Relaxed structures: Au2ZnAt4

In Au2ZnAt4, one Zn atom in 4 was replaced by Cu, In or Hg. All runs used one cell of 28 atoms, in which the atoms and the lattice relaxed.

Au2ZnAt4 (P-42m), relaxed in r2SCAN+D3(BJ)-ATM (our DFT code):
{"group": "P-42m", "cell": {"a": 6.531, "c": 6.099}, "sites": [["At", "4n", 0.2435, 0.2435, 0.2774], ["Au", "2e", 0, 0.5, 0], ["Zn", "1b", 0.5, 0.5, 0.5]]}

Au2ZnAt4 (P-42m), relaxed in PBE0 (VASP):
{"group": "P-42m", "cell": {"a": 6.545, "c": 6.189}, "sites": [["At", "4n", 0.2458, 0.2458, 0.2748], ["Au", "2e", 0, 0.5, 0], ["Zn", "1b", 0.5, 0.5, 0.5]]}

Cu substituting for Zn in Au2ZnAt4 (P-42m), 1 in 4, relaxed in r2SCAN (our DFT code):
{"group": "I-42m", "cell": {"a": 13.039, "c": 12.411}, "sites": [["At", "8i", 0.1259, 0.1259, 0.6086], ["At", "8i", 0.1275, 0.1275, 0.1135], ["At", "16j", 0.1264, 0.3723, 0.3861], ["Au", "16j", 0.0052, 0.2457, 0.7482], ["Cu", "2b", 0, 0, 0.5], ["Zn", "2a", 0, 0, 0], ["Zn", "4c", 0, 0.5, 0]]}

Cu substituting for Zn in Au2ZnAt4 (P-42m), 1 in 4, relaxed in PBEsol (our DFT code):
{"group": "I-42m", "cell": {"a": 12.805, "c": 12.206}, "sites": [["At", "8i", 0.1271, 0.1271, 0.6079], ["At", "8i", 0.1299, 0.1299, 0.112], ["At", "16j", 0.1289, 0.3697, 0.3878], ["Au", "16j", 0.0038, 0.2471, 0.7487], ["Cu", "2b", 0, 0, 0.5], ["Zn", "2a", 0, 0, 0], ["Zn", "4c", 0, 0.5, 0]]}

Cu substituting for Zn in Au2ZnAt4 (P-42m), 1 in 4, relaxed in r2SCAN+D3(BJ)-ATM (our DFT code):
{"group": "I-42m", "cell": {"a": 12.906, "c": 12.366}, "sites": [["At", "8i", 0.1273, 0.1273, 0.6071], ["At", "8i", 0.1291, 0.1291, 0.1117], ["At", "16j", 0.1271, 0.3708, 0.387], ["Au", "16j", 0.0056, 0.2448, 0.7492], ["Cu", "2b", 0, 0, 0.5], ["Zn", "2a", 0, 0, 0], ["Zn", "4c", 0, 0.5, 0]]}

In substituting for Zn in Au2ZnAt4 (P-42m), 1 in 4, relaxed in r2SCAN (our DFT code):
{"group": "I-42m", "cell": {"a": 13.216, "c": 12.44}, "sites": [["At", "8i", 0.1258, 0.1258, 0.1145], ["At", "8i", 0.1447, 0.1447, 0.6209], ["At", "16j", 0.1246, 0.3742, 0.8865], ["Au", "16j", 0.0024, 0.2478, 0.253], ["In", "2b", 0, 0, 0.5], ["Zn", "2a", 0, 0, 0], ["Zn", "4c", 0, 0.5, 0]]}

In substituting for Zn in Au2ZnAt4 (P-42m), 1 in 4, relaxed in PBEsol (our DFT code):
{"group": "I-42m", "cell": {"a": 12.968, "c": 12.23}, "sites": [["At", "8i", 0.1283, 0.1283, 0.114], ["At", "8i", 0.1478, 0.1478, 0.6185], ["At", "16j", 0.1272, 0.3718, 0.8878], ["Au", "16j", 0.0013, 0.2481, 0.2528], ["In", "2b", 0, 0, 0.5], ["Zn", "2a", 0, 0, 0], ["Zn", "4c", 0, 0.5, 0]]}

In substituting for Zn in Au2ZnAt4 (P-42m), 1 in 4, relaxed in r2SCAN+D3(BJ)-ATM (our DFT code):
{"group": "I-42m", "cell": {"a": 13.116, "c": 12.297}, "sites": [["At", "8i", 0.1269, 0.1269, 0.114], ["At", "8i", 0.1472, 0.1472, 0.6174], ["At", "16j", 0.1249, 0.372, 0.8872], ["Au", "16j", 0.003, 0.246, 0.2562], ["In", "2b", 0, 0, 0.5], ["Zn", "2a", 0, 0, 0], ["Zn", "4c", 0, 0.5, 0]]}

In substituting for Zn in Au2ZnAt4 (P-42m), 1 in 4, relaxed in HSE06 (VASP):
{"group": "I-42m", "cell": {"a": 13.176, "c": 12.61}, "sites": [["At", "8i", 0.126, 0.126, 0.1142], ["At", "8i", 0.14, 0.14, 0.6253], ["At", "16j", 0.1246, 0.3738, 0.3866], ["Au", "16j", 0.0021, 0.2519, 0.2478], ["In", "2b", 0, 0, 0.5], ["Zn", "2a", 0, 0, 0], ["Zn", "4c", 0, 0.5, 0]]}

Hg substituting for Zn in Au2ZnAt4 (P-42m), 1 in 4, relaxed in r2SCAN (our DFT code):
{"group": "I-42m", "cell": {"a": 13.192, "c": 12.406}, "sites": [["At", "8i", 0.1261, 0.1261, 0.1138], ["At", "8i", 0.1364, 0.1364, 0.6186], ["At", "16j", 0.1253, 0.3731, 0.3876], ["Au", "16j", 0.0003, 0.2505, 0.7509], ["Hg", "2b", 0, 0, 0.5], ["Zn", "2a", 0, 0, 0], ["Zn", "4c", 0, 0.5, 0]]}

Hg substituting for Zn in Au2ZnAt4 (P-42m), 1 in 4, relaxed in PBEsol (our DFT code):
{"group": "I-42m", "cell": {"a": 12.937, "c": 12.222}, "sites": [["At", "8i", 0.1288, 0.1288, 0.1125], ["At", "8i", 0.1387, 0.1387, 0.6172], ["At", "16j", 0.1279, 0.3705, 0.3888], ["Au", "16j", 0.0004, 0.2509, 0.7512], ["Hg", "2b", 0, 0, 0.5], ["Zn", "2a", 0, 0, 0], ["Zn", "4c", 0, 0.5, 0]]}

Hg substituting for Zn in Au2ZnAt4 (P-42m), 1 in 4, relaxed in r2SCAN+D3(BJ)-ATM (our DFT code):
{"group": "I-42m", "cell": {"a": 13.073, "c": 12.319}, "sites": [["At", "8i", 0.1275, 0.1275, 0.1124], ["At", "8i", 0.138, 0.138, 0.617], ["At", "16j", 0.1269, 0.372, 0.3888], ["Au", "16j", 0, 0.2503, 0.7506], ["Hg", "2b", 0, 0, 0.5], ["Zn", "2a", 0, 0, 0], ["Zn", "4c", 0, 0.5, 0]]}

Hg substituting for Zn in Au2ZnAt4 (P-42m), 1 in 4, relaxed in HSE06 (VASP):
{"group": "I-42m", "cell": {"a": 13.173, "c": 12.52}, "sites": [["At", "8i", 0.1257, 0.1257, 0.1147], ["At", "8i", 0.135, 0.135, 0.6191], ["At", "16j", 0.1249, 0.3736, 0.3866], ["Au", "16j", 0.0004, 0.2505, 0.7509], ["Hg", "2b", 0, 0, 0.5], ["Zn", "2a", 0, 0, 0], ["Zn", "4c", 0, 0.5, 0]]}

Hg substituting for Zn in Au2ZnAt4 (P-42m), 1 in 4, relaxed in PBE0 (VASP):
{"group": "I-42m", "cell": {"a": 13.105, "c": 12.484}, "sites": [["At", "8i", 0.1264, 0.1264, 0.1139], ["At", "8i", 0.1359, 0.1359, 0.6182], ["At", "16j", 0.1257, 0.3728, 0.3875], ["Au", "16j", 0.0003, 0.2505, 0.7509], ["Hg", "2b", 0, 0, 0.5], ["Zn", "2a", 0, 0, 0], ["Zn", "4c", 0, 0.5, 0]]}
